Relaxed surfaces of Ti10Li4NaB24 (P6/mmm)

Miller indices refer to the conventional cell with roughly a = 6.1 Å, c = 24.7 Å. A slab's termination, or an adsorbate's site, needn't be the most stable one. Unless it was free, the lattice is the bulk crystal's, which may come from another functional.

A (20-23) slab (240 B, 40 Li, 10 Na and 100 Ti atoms), relaxed in r2SCAN with the first 238 atoms held:
390
Lattice="6.0526 0 0 3.0263 52.7938 0 0 0 30.8914" pbc="T T F"
Ti 3.026 24.055 11.693
Ti 6.053 24.055 11.693
Ti 4.539 50.452 11.693
Ti 7.566 50.452 11.693
B 3.026 18.923 11.922
B 6.053 18.923 11.922
B 4.539 45.32 11.922
B 7.566 45.32 11.922
Li 3.026 7.522 12.025
Li 6.053 7.482 12.013
B 1.513 22.258 12.047
B 4.539 22.258 12.047
Li 4.539 33.879 12.013
Li 7.566 33.879 12.013
B 3.026 48.655 12.047
B 6.053 48.655 12.047
Na 6.053 37.123 12.11
B 3.026 2.53 12.298
B 6.053 2.53 12.298
Ti 1.513 17.126 12.276
Ti 4.539 17.126 12.276
B 4.539 28.926 12.298
B 7.566 28.926 12.298
Ti 3.026 43.526 12.277
Ti 6.053 43.523 12.276
B 1.514 5.837 12.414
B 4.538 5.837 12.414
B 3.026 32.232 12.414
B 6.053 32.233 12.416
B 3.026 15.355 12.641
B 6.053 15.357 12.64
B 4.538 41.753 12.638
B 7.567 41.753 12.638
Ti 1.513 0.733 12.652
Ti 4.539 0.733 12.652
Ti 3.026 27.13 12.652
Ti 6.053 27.13 12.652
B 3.026 21.998 12.881
B 6.053 21.998 12.881
B 4.539 48.395 12.881
B 7.566 48.395 12.881
B 1.513 25.331 13.006
B 4.539 25.331 13.006
B 3.026 51.728 13.006
B 6.053 51.728 13.006
B 3.026 5.577 13.247
B 6.053 5.575 13.248
Ti 1.513 20.199 13.235
Ti 4.539 20.199 13.235
B 4.541 31.973 13.249
B 7.564 31.973 13.249
Ti 3.026 46.596 13.235
Ti 6.053 46.596 13.235
B 1.514 15.095 13.474
B 4.538 15.095 13.474
B 3.026 41.493 13.472
B 6.053 41.494 13.474
Ti 1.513 3.806 13.611
Ti 4.539 3.806 13.611
B 3.026 18.403 13.59
B 6.053 18.403 13.59
Ti 3.026 30.203 13.611
Ti 6.053 30.2 13.61
B 4.539 44.8 13.59
B 7.566 44.8 13.59
B 3.026 25.071 13.84
B 6.053 25.071 13.84
Na 3.026 36.603 13.778
B 4.539 51.468 13.84
B 7.566 51.468 13.84
Li 3.026 13.41 13.862
Li 6.053 13.451 13.875
Li 4.539 39.848 13.875
Li 7.566 39.848 13.875
B 3.026 2.009 13.966
B 6.053 2.009 13.966
B 4.539 28.406 13.966
B 7.566 28.406 13.966
Ti 1.513 23.274 14.195
Ti 4.539 23.274 14.195
Ti 3.026 49.671 14.195
Ti 6.053 49.671 14.195
B 1.513 18.143 14.424
B 4.539 18.143 14.424
B 3.026 44.54 14.424
B 6.053 44.539 14.424
Li 1.513 6.701 14.514
Li 4.539 6.701 14.514
B 3.026 21.478 14.549
B 6.053 21.478 14.549
Li 3.026 33.098 14.514
Li 6.053 33.138 14.527
B 4.539 47.875 14.549
B 7.566 47.875 14.549
Na 6.053 9.946 14.612
B 1.513 1.749 14.8
B 4.539 1.749 14.8
Ti 3.026 16.349 14.779
Ti 6.053 16.346 14.778
B 3.026 28.146 14.8
B 6.053 28.146 14.8
Ti 4.539 42.743 14.778
Ti 7.566 42.743 14.778
B 3.026 5.055 14.916
B 6.053 5.056 14.918
B 4.541 31.453 14.916
B 7.564 31.453 14.916
B 1.514 14.575 15.14
B 4.538 14.575 15.14
B 3.026 40.974 15.142
B 6.053 40.972 15.142
Ti 1.513 26.349 15.154
Ti 4.539 26.349 15.154
Ti 3.026 52.747 15.154
Ti 6.053 52.746 15.154
B 1.513 21.217 15.383
B 4.539 21.217 15.383
B 3.026 47.614 15.383
B 6.053 47.614 15.383
B 3.026 24.551 15.508
B 6.053 24.551 15.508
B 4.539 50.947 15.508
B 7.566 50.947 15.508
Ti 3.026 19.418 15.737
Ti 6.053 19.419 15.737
B 3.026 31.191 15.75
B 6.053 31.193 15.749
Ti 4.539 45.815 15.737
Ti 7.566 45.815 15.737
B 1.512 4.796 15.751
B 4.541 4.796 15.751
B 3.026 14.315 15.974
B 6.053 14.317 15.976
B 4.541 40.712 15.976
B 7.564 40.712 15.976
Ti 3.026 3.025 16.113
Ti 6.053 3.023 16.112
B 1.513 17.622 16.092
B 4.539 17.622 16.092
Ti 4.539 29.422 16.113
Ti 7.566 29.422 16.113
B 3.026 44.019 16.092
B 6.053 44.019 16.092
Na 3.026 9.425 16.28
B 1.513 24.29 16.342
B 4.539 24.29 16.342
B 3.026 50.687 16.342
B 6.053 50.687 16.342
Li 1.513 12.67 16.377
Li 4.539 12.67 16.377
Li 6.053 39.027 16.364
Li 3.026 39.067 16.377
B 1.513 1.228 16.467
B 4.539 1.228 16.467
B 3.026 27.625 16.468
B 6.053 27.626 16.468
Ti 3.026 22.494 16.697
Ti 6.053 22.494 16.697
Ti 4.539 48.891 16.697
Ti 7.566 48.891 16.697
B 3.026 17.362 16.926
B 6.053 17.362 16.926
B 4.539 43.759 16.926
B 7.566 43.759 16.926
Li 3.026 5.92 17.016
Li 6.053 5.961 17.029
Li 4.539 32.317 17.016
Li 7.566 32.317 17.016
B 1.513 20.697 17.051
B 4.539 20.697 17.051
Na 3.026 35.562 17.114
B 3.026 47.094 17.051
B 6.053 47.094 17.051
B 3.026 0.968 17.302
B 6.053 0.968 17.301
Ti 1.513 15.565 17.28
Ti 4.539 15.565 17.28
B 4.539 27.365 17.301
B 7.566 27.365 17.301
Ti 3.026 41.962 17.28
Ti 6.053 41.965 17.281
B 1.512 4.276 17.418
B 4.541 4.276 17.418
B 3.026 30.672 17.42
B 6.053 30.671 17.418
B 3.026 13.796 17.643
B 6.053 13.794 17.644
B 4.541 40.192 17.642
B 7.564 40.192 17.642
Ti 3.026 25.569 17.656
Ti 6.053 25.569 17.656
Ti 4.539 51.966 17.656
Ti 7.566 51.966 17.656
B 3.026 20.437 17.885
B 6.053 20.437 17.885
B 4.539 46.834 17.885
B 7.566 46.834 17.885
B 1.513 23.77 18.01
B 4.539 23.77 18.01
B 3.026 50.167 18.01
B 6.053 50.167 18.01
Ti 1.513 18.638 18.239
Ti 4.539 18.638 18.239
Ti 3.026 45.035 18.239
Ti 6.053 45.035 18.239
B 3.026 4.014 18.252
B 6.053 4.016 18.251
B 4.538 30.412 18.253
B 7.567 30.412 18.253
B 1.512 13.534 18.478
B 4.541 13.534 18.478
B 3.026 39.933 18.477
B 6.053 39.932 18.475
Ti 1.513 2.245 18.615
Ti 4.539 2.245 18.615
B 3.026 16.841 18.594
B 6.053 16.842 18.594
Ti 3.026 28.639 18.614
Ti 6.053 28.642 18.615
B 4.539 43.239 18.594
B 7.566 43.239 18.594
B 3.026 23.51 18.844
B 6.053 23.51 18.844
Na 6.053 35.042 18.782
B 4.539 49.907 18.844
B 7.566 49.907 18.844
Li 6.053 11.849 18.866
Li 3.026 11.89 18.879
Li 4.539 38.286 18.879
Li 7.566 38.286 18.879
B 3.026 0.448 18.969
B 6.053 0.448 18.969
B 4.539 26.845 18.969
B 7.566 26.845 18.969
Ti 1.513 21.713 19.198
Ti 4.539 21.713 19.198
Ti 3.026 48.11 19.198
Ti 6.053 48.11 19.198
B 1.512 7.328 7.696
B 4.54 7.328 7.696
B 3.026 7.146 8.119
B 6.053 7.132 8.117
B 3.026 0.372 8.248
B 6.053 0.372 8.249
B 1.513 0.176 8.721
B 4.539 0.176 8.721
Ti 1.513 5.24 8.686
Ti 4.539 5.24 8.686
B 3.026 19.828 8.83
B 6.053 19.828 8.831
Li 6.053 14.967 8.922
Li 3.026 15.092 8.873
B 3.026 3.618 9.03
B 6.053 3.618 9.031
Na 3.026 11.611 9.187
Ti 3.026 51.095 9.243
Ti 6.053 51.095 9.243
B 1.513 19.639 9.318
B 4.539 19.639 9.318
Li 1.504 8.34 9.633
Li 4.549 8.34 9.633
B 4.539 49.469 9.6
B 7.566 49.469 9.6
B 1.513 3.293 9.749
B 4.54 3.293 9.749
Ti 3.026 17.821 9.847
Ti 6.053 17.815 9.84
B 3.026 22.943 9.777
B 6.053 22.943 9.777
B 3.026 6.589 9.893
B 6.053 6.582 9.89
B 4.539 32.876 10.133
B 7.566 32.876 10.133
Ti 3.026 1.517 10.161
Ti 6.053 1.517 10.162
B 1.512 16.146 10.169
B 4.54 16.146 10.169
B 1.513 22.782 10.309
B 4.539 22.782 10.309
B 3.026 49.093 10.292
B 6.053 49.093 10.292
B 4.539 52.475 10.462
B 7.566 52.475 10.462
B 3.026 32.705 10.581
B 6.053 32.713 10.581
B 1.515 6.346 10.734
B 4.538 6.346 10.734
B 3.026 26.055 10.733
B 6.053 26.056 10.732
Ti 3.026 20.944 10.752
Ti 6.053 20.944 10.752
Ti 4.539 47.333 10.794
Ti 7.566 47.333 10.794
B 3.026 15.857 10.966
B 6.053 15.853 10.966
Ti 3.026 4.578 11.149
B 1.513 19.16 11.066
B 4.54 19.16 11.066
Ti 6.053 4.581 11.151
Ti 4.539 30.846 11.194
Ti 7.566 30.846 11.194
B 3.026 45.678 11.166
B 6.053 45.679 11.166
Na 6.053 11.076 11.265
B 1.513 25.897 11.269
B 4.539 25.897 11.269
B 3.026 52.226 11.318
B 6.053 52.226 11.318
Li 1.524 14.211 11.367
Li 4.528 14.211 11.367
Li 3.026 40.645 11.395
Li 6.053 40.723 11.365
B 1.513 2.785 11.463
B 4.539 2.785 11.463
B 3.026 29.232 11.532
B 6.053 29.232 11.532
B 1.513 16.62 19.443
B 4.539 16.62 19.443
Li 6.053 31.448 19.517
Li 3.026 31.53 19.484
B 3.026 43.021 19.455
B 6.053 43.021 19.455
Li 1.504 5.113 19.559
Li 4.548 5.113 19.559
Na 3.026 8.302 19.64
B 4.539 46.316 19.561
B 7.566 46.316 19.561
Ti 3.026 14.808 19.747
Ti 6.053 14.81 19.748
B 3.026 19.967 19.654
B 6.053 19.967 19.655
B 3.026 26.505 19.731
B 6.053 26.505 19.731
Ti 4.539 41.258 19.692
Ti 7.566 41.258 19.692
B 1.514 0.18 19.808
B 4.539 0.18 19.808
B 3.026 3.468 19.941
B 6.053 3.465 19.941
Ti 1.513 24.879 20.022
Ti 4.54 24.879 20.022
Ti 3.026 51.169 20.127
Ti 6.053 51.169 20.127
B 1.512 13.048 20.166
B 4.541 13.048 20.166
B 1.513 19.592 20.347
B 4.539 19.592 20.347
B 6.053 39.443 20.295
B 3.026 39.452 20.298
B 3.026 46.051 20.414
B 6.053 46.051 20.415
B 4.539 49.394 20.524
B 7.566 49.394 20.524
Ti 4.54 44.315 20.621
Ti 7.565 44.315 20.621
B 1.514 3.147 20.737
B 4.538 3.147 20.737
Ti 3.026 17.911 20.682
Ti 6.053 17.911 20.682
B 4.539 39.275 20.749
B 7.566 39.275 20.749
B 3.026 12.813 21.011
B 6.053 12.806 21.007
Ti 3.026 1.437 21.065
Ti 6.053 1.433 21.061
B 1.513 16.151 21.187
B 4.539 16.151 21.187
Li 1.521 11.054 21.278
Li 4.532 11.054 21.278
B 3.026 49.113 21.366
B 6.053 49.113 21.366
B 4.54 52.48 21.548
B 7.565 52.48 21.548
Ti 4.539 47.371 21.581
Ti 7.566 47.371 21.581
Na 6.053 7.727 21.681
B 3.026 15.78 21.864
B 6.053 15.781 21.864
Li 6.053 4.182 22.046
Li 3.026 4.294 22.005
Ti 1.513 14.163 22.213
Ti 4.54 14.163 22.213
B 3.026 52.098 22.245
B 6.053 52.099 22.245
Ti 4.539 50.479 22.537
Ti 7.566 50.479 22.537
B 3.026 12.275 22.787
B 6.053 12.262 22.783
B 1.514 12.083 23.209
B 4.539 12.083 23.209

A (11-23) slab (192 B, 32 Li, 8 Na and 80 Ti atoms), relaxed in r2SCAN with the first 118 atoms held:
312
Lattice="10.4833 0 0 5.2417 26.7844 0 0 0 26.2085" pbc="T T F"
B 6.115 26.713 11.016
B 9.61 26.713 11.017
B 11.357 26.713 11.017
B 14.851 26.713 11.016
Ti 7.863 18.112 11.134
Ti 13.104 18.112 11.134
Li 5.242 4.809 11.167
Li 10.483 4.849 11.181
B 6.989 23.17 11.348
B 8.736 23.17 11.348
B 12.231 23.17 11.348
B 13.978 23.17 11.348
Ti 5.242 14.573 11.468
Ti 10.483 14.571 11.467
Ti 2.621 1.443 11.562
Ti 7.863 1.443 11.562
B 4.368 19.628 11.681
B 6.115 19.628 11.681
B 9.61 19.628 11.681
B 11.357 19.628 11.681
Li 2.621 11.205 11.862
Li 7.863 11.205 11.862
Ti 5.242 24.686 11.895
Ti 10.483 24.686 11.895
B 3.494 16.085 12.013
B 6.989 16.085 12.013
B 8.736 16.085 12.012
B 12.231 16.085 12.012
B 0.873 2.932 12.097
B 4.369 2.931 12.1
B 6.115 2.931 12.1
B 9.61 2.932 12.097
Na 3.494 7.75 12.226
Na 6.989 7.75 12.226
Ti 7.863 21.143 12.226
Ti 13.104 21.143 12.226
B 4.369 12.57 12.353
B 6.115 12.57 12.353
B 9.61 12.569 12.355
B 11.356 12.569 12.355
B 6.989 26.2 12.44
B 8.736 26.2 12.44
B 12.231 26.2 12.44
B 13.978 26.2 12.44
Li 2.621 4.296 12.59
Li 7.863 4.296 12.59
Ti 5.242 17.599 12.558
Ti 10.483 17.599 12.558
B 6.115 22.657 12.772
B 9.61 22.657 12.772
B 11.357 22.657 12.772
B 14.851 22.657 12.772
Ti 7.863 14.058 12.89
Ti 13.104 14.058 12.89
Ti 5.242 0.927 12.985
Ti 10.483 0.93 12.986
B 6.989 19.115 13.104
B 8.736 19.115 13.104
B 12.231 19.115 13.104
B 13.978 19.115 13.104
Li 5.242 10.692 13.286
Li 10.483 10.652 13.272
Ti 7.863 24.173 13.318
Ti 13.104 24.173 13.318
B 4.368 15.572 13.436
B 6.115 15.572 13.436
B 9.61 15.572 13.436
B 11.357 15.572 13.436
B 1.747 2.417 13.521
B 3.496 2.419 13.522
B 6.987 2.419 13.522
B 8.736 2.417 13.521
Ti 5.242 20.63 13.65
Ti 10.483 20.63 13.65
B 3.494 12.058 13.778
B 6.989 12.058 13.778
B 8.738 12.056 13.778
B 12.229 12.056 13.778
B 6.115 25.687 13.864
B 9.61 25.687 13.864
B 11.357 25.687 13.864
B 14.851 25.687 13.864
Li 5.242 3.823 14.028
Li 10.483 3.783 14.014
Ti 7.863 17.086 13.981
Ti 13.104 17.086 13.981
B 6.989 22.144 14.195
B 8.736 22.144 14.195
B 12.231 22.144 14.195
B 13.978 22.144 14.195
Ti 5.242 13.545 14.314
Ti 10.483 13.548 14.315
Ti 2.621 0.417 14.409
Ti 7.863 0.417 14.409
B 4.368 18.603 14.528
B 6.115 18.603 14.528
B 9.61 18.603 14.528
B 11.357 18.603 14.528
Li 2.621 10.179 14.71
Li 7.863 10.179 14.71
Ti 5.242 23.66 14.742
Ti 10.483 23.66 14.742
B 0.873 1.905 14.947
B 4.369 1.906 14.944
B 6.115 1.906 14.944
B 9.61 1.905 14.947
B 3.494 15.059 14.86
B 6.989 15.059 14.86
B 8.736 15.059 14.86
B 12.231 15.059 14.86
Na 1.747 6.725 15.073
Na 8.736 6.725 15.073
Ti 7.863 20.117 15.073
Ti 13.104 20.117 15.073
B 4.369 11.543 15.202
B 6.115 11.543 15.202
B 9.61 11.544 15.2
B 11.356 11.544 15.2
Na 7.862 5.262 5.69
Li 5.236 2.903 7.339
Li 10.489 2.906 7.34
Li 5.243 13.05 7.412
Li 10.482 13.044 7.416
B 12.323 21.189 7.551
B 13.885 21.189 7.551
Ti 7.863 26.223 7.732
Ti 13.104 26.218 7.741
B 4.477 17.628 7.882
B 11.248 17.629 7.882
B 6.032 17.655 7.88
B 9.693 17.655 7.88
B 1.857 4.383 7.99
B 3.384 4.382 7.99
B 7.101 4.391 7.983
B 8.625 4.393 7.982
Ti 5.218 22.697 8.042
Ti 10.507 22.697 8.042
B 0.85 0.857 8.169
B 4.391 0.856 8.169
B 6.096 0.861 8.172
B 9.629 0.862 8.173
B 3.405 14.095 8.172
B 7.079 14.092 8.165
B 8.646 14.093 8.166
B 12.321 14.095 8.174
Ti 7.862 19.157 8.33
Ti 13.104 19.163 8.295
B 7.005 24.225 8.504
B 8.72 24.226 8.504
B 12.239 24.26 8.526
B 13.969 24.26 8.525
Ti 5.255 15.643 8.637
Ti 10.47 15.643 8.637
Ti 2.62 2.355 8.69
Ti 7.863 2.357 8.683
B 4.429 20.665 8.757
B 11.296 20.665 8.757
B 6.146 20.739 8.861
B 9.579 20.739 8.861
Li 2.617 12.22 9.049
Li 7.866 12.222 9.048
B 3.485 17.115 9.105
B 7.001 17.123 9.118
B 8.724 17.123 9.118
B 12.24 17.115 9.105
Ti 5.241 25.683 9.057
Ti 10.484 25.683 9.057
B 0.864 3.939 9.201
B 4.377 3.935 9.198
B 6.09 3.934 9.195
B 9.636 3.939 9.198
Ti 7.862 22.177 9.391
Ti 13.104 22.227 9.396
B 4.374 13.595 9.467
B 6.111 13.595 9.468
B 9.613 13.599 9.469
B 11.352 13.599 9.468
B 1.743 0.416 9.59
B 3.498 0.416 9.59
B 6.984 0.42 9.593
B 8.741 0.42 9.593
Ti 5.256 18.669 9.745
Ti 10.469 18.669 9.745
Li 7.866 5.333 9.779
Li 2.617 5.35 9.78
B 6.121 23.686 9.912
B 9.603 23.686 9.912
B 11.358 23.693 9.918
B 14.85 23.693 9.918
Ti 5.241 1.937 10.107
Ti 10.484 1.937 10.106
Ti 7.862 15.098 10.082
Ti 13.104 15.093 10.083
B 12.229 20.146 10.239
B 13.979 20.146 10.239
B 6.989 20.159 10.25
B 8.736 20.159 10.25
Li 5.24 11.723 10.447
Li 10.486 11.727 10.445
Ti 7.862 25.184 10.481
Ti 13.104 25.196 10.499
B 6.998 3.433 10.649
B 8.728 3.434 10.649
B 4.37 16.603 10.575
B 6.114 16.606 10.582
B 9.611 16.606 10.583
B 11.355 16.603 10.575
B 1.753 3.43 10.658
B 3.487 3.43 10.658
Ti 5.239 21.669 10.794
Ti 10.486 21.669 10.794
B 3.49 13.077 10.927
B 6.994 13.075 10.926
B 8.731 13.078 10.928
B 12.235 13.08 10.929
Na 10.525 8.077 11.368
B 6.989 25.165 15.276
B 8.736 25.165 15.276
B 12.231 25.164 15.277
B 13.977 25.165 15.277
Na 5.223 6.696 15.352
Ti 5.245 16.576 15.407
Ti 10.48 16.576 15.407
Li 2.629 3.256 15.456
Li 7.852 3.264 15.482
B 4.369 21.63 15.633
B 6.114 21.633 15.638
B 9.611 21.633 15.638
B 11.356 21.63 15.633
Ti 2.62 13.067 15.731
Ti 7.863 13.05 15.716
Ti 5.243 26.663 15.779
Ti 10.482 26.665 15.779
B 6.988 18.093 15.969
B 8.737 18.093 15.969
B 12.23 18.081 15.955
B 13.979 18.081 15.955
Li 5.241 9.732 16.244
Li 10.487 9.705 16.241
Ti 13.104 23.149 16.193
Ti 7.862 23.156 16.194
B 4.36 14.573 16.296
B 6.12 14.567 16.29
B 9.606 14.567 16.29
B 11.365 14.573 16.296
B 6.978 1.349 16.399
B 1.737 1.364 16.409
B 3.504 1.362 16.407
B 8.747 1.35 16.4
Ti 5.228 19.573 16.467
Ti 10.497 19.572 16.467
B 3.498 11.124 16.683
B 6.986 11.113 16.676
B 8.738 11.107 16.675
B 12.229 11.118 16.681
B 6.115 24.639 16.705
B 9.61 24.639 16.705
B 11.358 24.638 16.705
B 14.85 24.639 16.705
Ti 7.863 16.033 16.799
Ti 13.104 16.075 16.807
Li 5.253 2.678 16.908
Li 10.469 2.679 16.91
Ti 5.244 12.615 17.127
Ti 10.481 12.613 17.125
B 7 21.126 17.106
B 8.725 21.126 17.106
B 12.244 21.114 17.097
B 13.964 21.114 17.097
Ti 7.863 26.148 17.229
Ti 13.103 26.153 17.228
B 4.337 17.507 17.348
B 11.388 17.507 17.348
B 6.057 17.579 17.449
B 9.668 17.58 17.449
Ti 5.234 22.645 17.613
Ti 10.491 22.645 17.613
B 0.835 0.718 17.743
B 4.406 0.715 17.742
B 6.079 0.709 17.742
B 9.646 0.712 17.742
B 7 14.017 17.685
B 8.726 14.016 17.684
B 12.249 14.05 17.701
B 3.475 14.05 17.702
Li 2.629 9.325 17.943
Li 7.855 9.306 17.874
Ti 7.863 19.086 17.905
Ti 13.104 19.08 17.87
Na 7.315 5.516 18.038
B 4.44 10.747 18.107
B 6.044 10.735 18.095
B 9.682 10.729 18.089
B 11.283 10.74 18.1
B 7.021 24.19 18.108
B 8.703 24.19 18.108
B 12.265 24.192 18.11
B 13.943 24.193 18.109
Ti 5.265 15.561 18.175
Ti 10.461 15.56 18.174
B 4.458 20.586 18.33
B 6.006 20.614 18.328
B 9.719 20.614 18.328
B 11.267 20.586 18.33
Li 2.624 1.794 18.549
Li 7.859 1.818 18.524
Ti 2.622 12.077 18.514
Ti 7.863 12.076 18.506
Ti 5.243 25.607 18.574
Ti 10.481 25.605 18.573
B 7.083 17.063 18.66
B 8.642 17.063 18.66
